Relaxed surfaces of AlAuZn2S4 (R-3m)

Miller indices refer to the conventional cell with roughly a = 3.7 Å, c = 40.7 Å. A slab's termination, or an adsorbate's site, needn't be the most stable one. Unless it was free, the lattice is the bulk crystal's, which may come from another functional.

A (11-20) slab (6 Al, 6 Au, 24 S and 12 Zn atoms), relaxed in r2SCAN:
48
Lattice="6.3923 0 0 2.1308 13.406 0 0 0 23.4465" pbc="T T F"
S 4.188 4.379 6.783
S 4.335 9.027 6.783
S 1.881 1.111 7.089
Au 4.262 6.703 7.072
S 6.642 12.295 7.089
Zn 2.283 3.357 7.372
Zn 6.24 10.049 7.372
Al 0 0 7.794
Zn 5.152 3.753 8.738
Zn 3.371 9.653 8.738
Al 3.196 0 8.844
S 0.959 4.406 8.896
Au 1.065 6.703 8.907
S 7.565 9 8.896
S 5.195 1.372 9.144
S 3.328 12.034 9.144
S 4.159 4.405 10.744
S 4.364 9.001 10.744
S 2.074 1.258 10.756
Zn 2 3.607 10.822
Au 4.262 6.703 10.789
Zn 6.523 9.799 10.822
S 6.449 12.148 10.756
Al 0 0 10.973
Al 3.196 0 12.474
Zn 5.196 3.607 12.624
Zn 3.327 9.799 12.624
S 5.27 1.258 12.69
S 0.963 4.405 12.703
Au 1.065 6.703 12.658
S 7.56 9.001 12.703
S 3.253 12.148 12.69
S 1.999 1.372 14.302
S 6.524 12.034 14.302
S 4.155 4.406 14.55
Au 4.262 6.703 14.539
S 4.368 9 14.55
Al 0 0 14.602
Zn 1.956 3.753 14.709
Zn 6.567 9.653 14.709
Al 3.196 0 15.652
Zn 5.479 3.357 16.074
Zn 3.044 10.049 16.074
S 5.077 1.111 16.357
Au 1.065 6.703 16.374
S 3.446 12.295 16.357
S 0.991 4.379 16.663
S 7.532 9.027 16.663

A (10-14) slab (4 Al, 4 Au, 16 S and 8 Zn atoms), relaxed in r2SCAN:
32
Lattice="3.6906 0 0 0 14.067 0 0 0 24.7535" pbc="T T F"
S 0 7.283 6.73
S 1.845 10.687 7.277
Zn 1.845 8.286 7.585
Au 0 5.21 7.716
Zn 1.845 1.699 8.236
Al 0 11.779 8.168
S 0 2.968 8.38
S 1.845 13.55 8.499
S 1.845 8.231 9.995
S 0 11.521 10.457
Au 1.845 6.055 10.723
Zn 0 2.8 10.753
Zn 0 9.182 10.917
Al 1.845 13.074 10.913
S 0 0.541 11.445
S 1.845 3.898 11.521
S 0 9.201 13.232
S 1.845 12.558 13.308
Al 0 0.025 13.84
Zn 1.845 3.917 13.837
Au 0 7.044 14.031
Zn 1.845 10.299 14.001
S 1.845 1.578 14.297
S 0 4.867 14.759
S 0 13.616 16.254
S 1.845 10.131 16.373
Zn 0 11.4 16.517
Al 1.845 1.32 16.585
Au 1.845 7.889 17.038
Zn 0 4.813 17.168
S 0 2.412 17.477
S 1.845 5.816 18.024

A (11-26) slab (6 Al, 6 Au, 24 S and 12 Zn atoms), relaxed in r2SCAN:
48
Lattice="6.3923 0 0 2.1308 13.9047 0 0 0 26.0125" pbc="T T F"
S 4.591 12.711 7.357
S 4.529 2.282 7.762
Zn 2.775 0.918 8.008
Au 4.268 4.452 8.562
S 4.054 6.785 8.719
Al 5.644 11.901 9.054
S 7.768 12.627 9.124
Zn 5.534 1.084 9.417
Zn 5.923 7.604 9.544
S 1.313 1.791 9.656
S 6.363 9.846 10
Au 1.178 4.043 10.132
S 0.978 6.278 10.697
Al 2.118 11.256 10.745
Zn 3.139 7.07 10.787
S 4.317 12.277 10.97
Zn 2.241 0.724 11.457
S 4.458 1.326 11.526
S 3.172 9.346 11.668
Au 4.292 3.578 11.957
Al 5.31 10.477 12.14
S 4.116 5.805 12.504
S 7.421 11.748 12.699
Zn 6.325 6.373 12.755
Zn 5.394 0.185 13.257
S 6.429 8.715 13.313
S 1.21 0.753 13.509
Al 2.148 9.986 13.873
Au 1.035 2.98 14.055
S 4.285 11.117 14.344
S 0.869 5.232 14.486
Zn 3.086 5.834 14.556
S 3.141 8.186 15.043
Zn 4.318 13.392 15.225
S 4.349 0.28 15.316
Al 5.34 9.207 15.267
Au 4.149 2.515 15.881
S 7.487 10.617 16.013
S 4.014 4.767 16.357
Zn 7.927 12.859 16.468
Zn 6.185 5.474 16.596
S 6.082 7.836 16.889
Al 1.814 8.562 16.959
S 3.404 13.678 17.293
Au 1.059 2.106 17.45
Zn 2.552 5.64 18.004
S 0.798 4.276 18.25
S 2.867 7.752 18.656

A (10-17) slab (8 Al, 8 Au, 32 S and 16 Zn atoms), relaxed in r2SCAN:
64
Lattice="7.3812 0 0 -1.8453 15.3407 0 0 0 25.3922" pbc="T T F"
S 1.846 0.14 8.04
S 5.537 0.319 8.083
Au 1.843 2.478 8.292
S 0.009 5.712 8.34
S 3.679 5.712 8.338
S 1.845 9.148 8.29
S 5.532 9.141 8.291
Zn 1.939 14.325 8.289
Zn 5.444 14.324 8.286
S 1.846 12.181 8.933
S 5.536 12.178 8.926
Zn 1.844 6.877 9.042
Zn 5.534 6.857 9.029
Al -0.003 10.404 8.956
Al 3.69 10.414 8.958
Au -0.013 3.882 9.729
Au 3.703 3.88 9.725
Zn 5.537 0.623 10.4
Zn 1.846 0.61 10.466
S -0.013 1.891 10.994
S 3.705 1.891 10.991
S -0.002 10.597 11.248
S 3.691 10.592 11.252
S 1.844 7.247 11.415
S 5.536 7.249 11.402
Al 1.851 12.219 11.382
Al 5.53 12.219 11.377
S -0.001 13.841 11.58
S 3.692 13.849 11.578
Zn 0 8.385 12.118
Zn 3.69 8.379 12.122
Au 1.843 5.346 12.714
Au 5.539 5.334 12.678
Zn 0 2.294 13.274
Zn 3.691 2.301 13.27
S 1.844 12.171 13.814
S 5.536 12.179 13.812
S 1.845 3.431 13.99
S 5.537 3.433 13.977
Al 0.006 13.801 14.016
Al 3.685 13.802 14.01
S 0.002 0.083 14.145
S 3.69 0.088 14.14
S 0.013 8.788 14.398
S 3.676 8.788 14.401
Zn 5.536 10.07 14.926
Zn 1.844 10.056 14.992
Au 0.013 6.798 15.663
Au 3.678 6.799 15.667
Al 0.003 0.275 16.436
Al 3.691 0.265 16.434
Zn 1.847 3.822 16.363
Zn 5.537 3.802 16.351
S 0 13.843 16.466
S 3.69 13.839 16.46
S 1.849 1.538 17.102
S 5.536 1.531 17.103
S -0.009 4.967 17.053
S 3.703 4.967 17.055
Au 5.539 8.201 17.101
Zn 0.092 11.696 17.106
Zn 3.597 11.695 17.103
S 1.844 10.36 17.309
S 5.535 10.54 17.352
